Relaxed point defects in NaSr2Ir6B6 (Fddd)

Each is one defect in a periodic cell, named by the atoms that it adds and removes. Nearby atoms may have rearranged, and its site needn't be the most stable one. Unless it was free, the lattice is the bulk crystal's, which may come from another functional.

One Sr vacancy (B24Ir24Na4Sr7), relaxed in r2SCAN:
59
Lattice="0 -9.2971 0 9.1063 4.6486 0 0 0 10.6009" pbc="T T T"
Ir 3.796 -5.817 0.088
Ir 0.727 -1.188 0.092
Ir 6.863 -1.122 0.08
Na 2.274 -8.135 1.325
B 5.32 -6.52 1.34
B 2.275 -5.159 1.336
Sr 5.345 -3.486 1.325
B 8.335 -1.852 1.33
B 2.275 -1.813 1.314
B 5.32 -0.453 1.31
B 8.335 4.177 1.32
Ir 0.727 -5.785 2.559
Ir 3.796 -1.156 2.562
Ir 6.863 3.447 2.57
Ir 2.256 -3.477 2.699
Ir 8.348 -3.482 2.719
Ir 5.343 1.137 2.721
B 0.802 -7.398 3.932
Sr 3.764 -5.818 3.936
B 6.8 -4.185 3.93
Sr 0.769 -1.188 3.914
Na 6.87 -1.13 3.883
B 6.873 1.785 3.946
B 0.738 -4.178 3.953
B 3.783 -2.795 3.957
B 3.8 0.469 3.965
Ir 5.313 -3.483 5.215
Ir 2.277 1.159 5.238
Ir 8.353 1.152 5.235
Ir 6.832 3.477 5.346
Ir 0.759 -5.802 5.374
Ir 3.796 -1.171 5.366
B 2.281 -6.462 6.627
B 5.315 -5.103 6.619
Na 2.288 -3.486 6.626
Sr 8.312 -3.486 6.626
B 5.315 -1.87 6.632
B 2.281 -0.511 6.624
B 8.343 -0.463 6.633
Sr 5.339 1.162 6.626
B 8.343 2.787 6.618
Ir 3.796 -5.802 7.885
Ir 0.759 -1.171 7.877
Ir 6.832 -1.153 7.905
Ir 2.277 -8.132 8.013
Ir 5.313 -3.49 8.036
Ir 8.353 1.172 8.016
B 0.802 -8.872 9.319
Sr 0.769 -5.785 9.337
B 3.783 -4.178 9.294
B 0.738 -2.795 9.298
B 6.8 -2.788 9.321
Sr 3.764 -1.155 9.315
B 6.873 0.539 9.305
B 3.8 1.855 9.286
Na 6.87 3.455 9.368
Ir 8.348 -3.491 10.532
Ir 5.343 1.187 10.53
Ir 2.256 -3.496 10.552
